Relaxed crystal structures

HfReSi (P-62m), relaxed in rev-vdW-DF2:
{"group": "P-62m", "cell": {"a": 6.942, "c": 3.387}, "sites": [["Hf", "3g", 0.5966, 0, 0.5], ["Re", "3f", 0.2563, 0, 0], ["Si", "2c", "1/3", "2/3", 0], ["Si", "1b", 0, 0, 0.5]]}

HfTe (P-6m2), relaxed in rev-vdW-DF2:
{"group": "P-6m2", "cell": {"a": 3.718, "c": 3.881}, "sites": [["Hf", "1a", 0, 0, 0], ["Te", "1d", "1/3", "2/3", 0.5]]}

Hf2SbTe (P-6m2), relaxed in rev-vdW-DF2:
{"group": "P-6m2", "cell": {"a": 3.759, "c": 7.711}, "sites": [["Hf", "2g", 0, 0, 0.2456], ["Sb", "1c", "1/3", "2/3", 0], ["Te", "1d", "1/3", "2/3", 0.5]]}

HfIrTe (F-43m), relaxed in rev-vdW-DF2:
{"group": "F-43m", "cell": {"a": 6.411}, "sites": [["Hf", "4a", 0, 0, 0], ["Te", "4b", 0.5, 0.5, 0.5], ["Ir", "4c", 0.25, 0.25, 0.25]]}

HfOsTe (F-43m), relaxed in rev-vdW-DF2:
{"group": "F-43m", "cell": {"a": 6.309}, "sites": [["Hf", "4a", 0, 0, 0], ["Te", "4b", 0.5, 0.5, 0.5], ["Os", "4c", 0.25, 0.25, 0.25]]}

HfOsSi (P-62m), relaxed in rev-vdW-DF2:
{"group": "P-62m", "cell": {"a": 6.617, "c": 3.714}, "sites": [["Hf", "3g", 0.5832, 0, 0.5], ["Os", "3f", 0.247, 0, 0], ["Si", "2c", "1/3", "2/3", 0], ["Si", "1b", 0, 0, 0.5]]}

HfWSi (P-62m), relaxed in rev-vdW-DF2:
{"group": "P-62m", "cell": {"a": 7.025, "c": 3.451}, "sites": [["Hf", "3g", 0.6013, 0, 0.5], ["W", "3f", 0.2579, 0, 0], ["Si", "2c", "1/3", "2/3", 0], ["Si", "1b", 0, 0, 0.5]]}

Hf6OsTe2 (P-62m), relaxed in rev-vdW-DF2:
{"group": "P-62m", "cell": {"a": 7.798, "c": 3.57}, "sites": [["Hf", "3g", 0.2507, 0, 0.5], ["Hf", "3f", 0.6021, 0, 0], ["Os", "1a", 0, 0, 0], ["Te", "2d", "1/3", "2/3", 0.5]]}

Hf2PtSi (Amm2), relaxed in rev-vdW-DF2:
{"group": "Amm2", "cell": {"a": 3.882, "b": 3.663, "c": 10.209}, "sites": [["Hf", "2a", 0, 0, 0.14], ["Hf", "2b", 0.5, 0, 0.84], ["Pt", "2a", 0, 0, 0.4157], ["Si", "2b", 0.5, 0, 0.5759]]}

Hf2IrSi (Amm2), relaxed in rev-vdW-DF2:
{"group": "Amm2", "cell": {"a": 3.954, "b": 3.621, "c": 10.007}, "sites": [["Hf", "2a", 0, 0, 0.14], ["Hf", "2b", 0.5, 0, 0.8506], ["Ir", "2a", 0, 0, 0.4113], ["Si", "2b", 0.5, 0, 0.5759]]}

HfTcSi (P-62m), relaxed in LDA:
{"group": "P-62m", "cell": {"a": 6.853, "c": 3.333}, "sites": [["Hf", "3g", 0.5973, 0, 0.5], ["Tc", "3f", 0.2551, 0, 0], ["Si", "2c", "1/3", "2/3", 0], ["Si", "1b", 0, 0, 0.5]]}

Hf4SbTe3 (P-6m2), relaxed in rev-vdW-DF2:
{"group": "P-6m2", "cell": {"a": 7.479, "c": 3.864}, "sites": [["Hf", "3k", 0.1639, 0.8361, 0.5], ["Hf", "1f", "2/3", "1/3", 0.5], ["Sb", "1a", 0, 0, 0], ["Te", "3j", 0.4996, 0.5004, 0]]}

Hf4SbTe3 (P-6m2), relaxed in LDA:
{"group": "P-6m2", "cell": {"a": 7.362, "c": 3.801}, "sites": [["Hf", "3k", 0.1644, 0.8356, 0.5], ["Hf", "1f", "2/3", "1/3", 0.5], ["Sb", "1a", 0, 0, 0], ["Te", "3j", 0.4996, 0.5004, 0]]}

BiHf4Te3 (P-6m2), relaxed in rev-vdW-DF2:
{"group": "P-6m2", "cell": {"a": 7.513, "c": 3.895}, "sites": [["Hf", "3k", 0.1682, 0.8318, 0.5], ["Hf", "1f", "2/3", "1/3", 0.5], ["Bi", "1a", 0, 0, 0], ["Te", "3j", 0.5001, 0.4999, 0]]}

Hf5SbTe4 (Amm2), relaxed in rev-vdW-DF2:
{"group": "Amm2", "cell": {"a": 3.869, "b": 18.669, "c": 6.467}, "sites": [["Hf", "2b", 0.5, 0, 0.329], ["Hf", "4e", 0.5, 0.1998, 0.3361], ["Hf", "4e", 0.5, 0.4014, 0.3372], ["Sb", "2a", 0, 0, 0.0007], ["Te", "4d", 0, 0.1997, 0.0022], ["Te", "4d", 0, 0.4006, 0.0021]]}

Hf5SbTe4 (Amm2), relaxed in LDA:
{"group": "Amm2", "cell": {"a": 3.802, "b": 18.39, "c": 6.369}, "sites": [["Hf", "2b", 0.5, 0, 0.329], ["Hf", "4e", 0.5, 0.1999, 0.3353], ["Hf", "4e", 0.5, 0.401, 0.3356], ["Sb", "2a", 0, 0, -0.0005], ["Te", "4d", 0, 0.1996, 0.0013], ["Te", "4d", 0, 0.4005, 0.0009]]}
